Relaxed structures: Fd-3m Si(100) on P42/nmc ZrO2(100)

4 cells of Si(100) on 3 of ZrO2(100), with [001] along [001]; the film is strained by −0.7% and −4.2% in the plane and +2.2% along its normal. The learned potential PET-MAD placed the film on the substrate, for up to three pairs of terminations. DFT then relaxed up to 6 Å on each side of the interface, with the rest of the substrate held and the rest of the film rigid, and the same atoms of each slab alone.

The interface (H8O66Si68Zr33), relaxed in r2SCAN+rVV10:
175
Lattice="0 5.2012 0 -10.7875 0 0 0 0 57.6" pbc="T T F"
O -8.991 0.977 6.919
O -5.395 0.977 6.919
O -1.799 0.977 6.919
O -8.99 3.428 6.974
O -5.395 3.428 6.974
O -1.799 3.428 6.974
Zr -7.192 2.107 7.258
Zr -3.596 2.107 7.258
Zr 0 2.107 7.258
Zr -8.989 4.759 8.524
Zr -5.393 4.759 8.524
Zr -1.797 4.759 8.524
O -10.786 0.749 8.778
O -7.19 0.749 8.778
O -3.594 0.749 8.778
O -7.193 3.389 8.811
O -3.597 3.389 8.811
O -0.001 3.389 8.811
O -8.992 4.185 10.588
O -5.396 4.185 10.588
O -1.8 4.185 10.588
O -8.989 1.598 10.742
O -5.393 1.598 10.742
O -1.797 1.598 10.742
Zr -10.785 2.546 10.745
Zr -7.189 2.546 10.745
Zr -3.593 2.546 10.745
Zr -8.99 0 12.43
Zr -5.394 0 12.43
Zr -1.798 0 12.43
O -7.192 1.041 12.43
O -3.596 1.041 12.43
O 0 1.041 12.43
O -7.192 3.642 12.43
O -3.596 3.642 12.43
O 0 3.642 12.43
O -8.99 1.559 14.228
O -5.394 1.559 14.228
O -1.798 1.559 14.228
Zr -7.192 2.601 14.228
Zr -3.596 2.601 14.228
Zr 0 2.601 14.228
O -8.99 4.16 14.228
O -5.394 4.16 14.228
O -1.798 4.16 14.228
Zr -8.99 0 16.026
Zr -5.394 0 16.026
Zr -1.798 0 16.026
O -7.192 1.041 16.026
O -3.596 1.041 16.026
O 0 1.041 16.026
O -7.192 3.642 16.026
O -3.596 3.642 16.026
O 0 3.642 16.026
O -8.99 1.559 17.823
O -5.394 1.559 17.823
O -1.798 1.559 17.823
Zr -7.192 2.601 17.823
Zr -3.596 2.601 17.823
Zr 0 2.601 17.823
O -8.99 4.16 17.823
O -5.394 4.16 17.823
O -1.798 4.16 17.823
Zr -8.99 0 19.621
Zr -5.394 0 19.621
Zr -1.798 0 19.621
O -7.192 1.041 19.621
O -3.596 1.041 19.621
O 0 1.041 19.621
O -7.192 3.642 19.621
O -3.596 3.642 19.621
O 0 3.642 19.621
O -5.396 1.662 21.162
O -8.955 4.061 21.285
Zr -7.191 2.598 21.395
Zr -3.67 2.592 21.383
Zr -0.006 2.622 21.45
O -8.986 1.453 21.487
O -1.891 1.576 21.498
O -5.512 4.207 21.517
O -1.639 4.176 21.475
O -7.006 1.103 23.143
Zr -8.995 5.169 23.089
O -0.107 0.949 23.17
O -3.607 3.769 23.156
Zr -2.013 0.035 23.279
O -3.878 1.096 23.348
O -10.254 3.48 23.274
O -7.41 3.687 23.316
Zr -5.481 4.893 23.513
O -1.597 3.735 24.685
O -8.952 1.1 24.788
Zr -0.023 2.194 24.887
Zr -7.272 2.308 24.887
Zr -3.336 2.674 24.901
O -5.427 3.343 24.852
O -1.888 1.257 24.993
O -5.891 0.806 25.539
O -8.857 3.43 25.756
Si -5.415 0.481 27.159
Si -0.014 0.627 27.233
Si -3.599 4.072 27.223
Si -9.129 4.078 27.303
Si -4.562 2.311 28.456
Si -7.238 4.904 28.454
Si -1.816 4.95 28.484
Si -9.951 2.31 28.625
Si -8.514 1.044 29.925
Si -3.162 1.056 29.876
Si -5.954 3.549 29.879
Si -0.587 3.587 29.94
Si -4.553 4.904 31.226
Si -7.235 2.314 31.348
Si -1.877 2.304 31.342
Si -9.941 4.911 31.253
Si -5.9 1.01 32.677
Si -0.506 1.01 32.677
Si -8.597 3.61 32.677
Si -3.203 3.61 32.677
Si -9.945 2.31 34.065
Si -4.551 2.31 34.065
Si -7.248 4.91 34.065
Si -1.855 4.91 34.065
Si -8.597 1.01 35.454
Si -3.203 1.01 35.454
Si -5.9 3.61 35.454
Si -0.506 3.61 35.454
Si -7.248 2.31 36.842
Si -1.855 2.31 36.842
Si -9.945 4.91 36.842
Si -4.551 4.91 36.842
Si -5.9 1.01 38.23
Si -0.506 1.01 38.23
Si -8.597 3.61 38.23
Si -3.203 3.61 38.23
Si -9.945 2.31 39.618
Si -4.551 2.31 39.618
Si -7.248 4.91 39.618
Si -1.855 4.91 39.618
Si -8.597 1.01 41.006
Si -3.203 1.01 41.006
Si -5.9 3.61 41.006
Si -0.506 3.61 41.006
Si -7.248 2.31 42.395
Si -1.855 2.31 42.395
Si -9.945 4.91 42.395
Si -4.551 4.91 42.395
Si -5.9 1.01 43.783
Si -0.506 1.01 43.783
Si -8.597 3.61 43.783
Si -3.203 3.61 43.783
Si -9.946 2.313 45.166
Si -4.552 2.313 45.166
Si -7.249 4.914 45.166
Si -1.855 4.914 45.166
Si -8.607 1.002 46.55
Si -3.213 1.002 46.55
Si -5.91 3.602 46.55
Si -0.516 3.602 46.55
Si -7.264 2.308 47.932
Si -1.87 2.308 47.932
Si -9.961 4.908 47.932
Si -4.567 4.908 47.932
Si -5.685 1.244 49.252
Si -0.292 1.244 49.252
Si -8.382 3.844 49.252
Si -2.988 3.844 49.252
H -10.066 2.311 49.451
H -4.672 2.311 49.451
H -7.369 4.912 49.451
H -1.975 4.912 49.451
H -6.028 0.847 50.641
H -0.634 0.847 50.641
H -8.725 3.447 50.641
H -3.331 3.447 50.641

The strained slab of Fd-3m Si(100) alone (H8Si68), relaxed in r2SCAN+rVV10:
76
Lattice="0 5.2012 0 -10.7875 0 0 0 0 38.4" pbc="T T F"
Si -5.475 0.647 7.395
Si -0.081 0.645 7.395
Si -9.267 4.311 8.113
Si -3.874 4.314 8.113
Si -7.147 4.951 8.823
Si -1.754 4.951 8.825
Si -9.999 2.243 8.904
Si -4.606 2.245 8.903
Si -8.565 1.01 10.269
Si -3.173 1.011 10.269
Si -6.018 3.508 10.288
Si -0.624 3.508 10.288
Si -9.977 4.847 11.615
Si -4.583 4.847 11.615
Si -7.279 2.243 11.742
Si -1.885 2.243 11.742
Si -5.924 0.952 13.064
Si -0.53 0.952 13.064
Si -8.621 3.552 13.064
Si -3.227 3.552 13.064
Si -9.97 2.252 14.452
Si -4.576 2.252 14.452
Si -7.273 4.853 14.452
Si -1.879 4.853 14.452
Si -8.621 0.952 15.84
Si -3.227 0.952 15.84
Si -5.924 3.552 15.84
Si -0.53 3.552 15.84
Si -7.273 2.252 17.228
Si -1.879 2.252 17.228
Si -9.97 4.853 17.228
Si -4.576 4.853 17.228
Si -5.924 0.952 18.617
Si -0.53 0.952 18.617
Si -8.621 3.552 18.617
Si -3.227 3.552 18.617
Si -9.97 2.252 20.005
Si -4.576 2.252 20.005
Si -7.273 4.853 20.005
Si -1.879 4.853 20.005
Si -8.621 0.952 21.393
Si -3.227 0.952 21.393
Si -5.924 3.552 21.393
Si -0.53 3.552 21.393
Si -7.273 2.252 22.781
Si -1.879 2.252 22.781
Si -9.97 4.853 22.781
Si -4.576 4.853 22.781
Si -5.924 0.952 24.169
Si -0.53 0.952 24.169
Si -8.621 3.552 24.169
Si -3.227 3.552 24.169
Si -9.97 2.255 25.552
Si -4.576 2.255 25.552
Si -7.273 4.856 25.552
Si -1.879 4.856 25.552
Si -8.631 0.944 26.937
Si -3.237 0.944 26.937
Si -5.934 3.544 26.937
Si -0.541 3.544 26.937
Si -7.288 2.25 28.319
Si -1.895 2.25 28.319
Si -9.985 4.85 28.319
Si -4.591 4.85 28.319
Si -5.709 1.186 29.639
Si -0.316 1.186 29.639
Si -8.406 3.787 29.639
Si -3.013 3.787 29.639
H -10.09 2.253 29.837
H -4.696 2.253 29.837
H -7.393 4.854 29.837
H -1.999 4.854 29.837
H -6.052 0.789 31.028
H -0.658 0.789 31.028
H -8.749 3.389 31.028
H -3.355 3.389 31.028
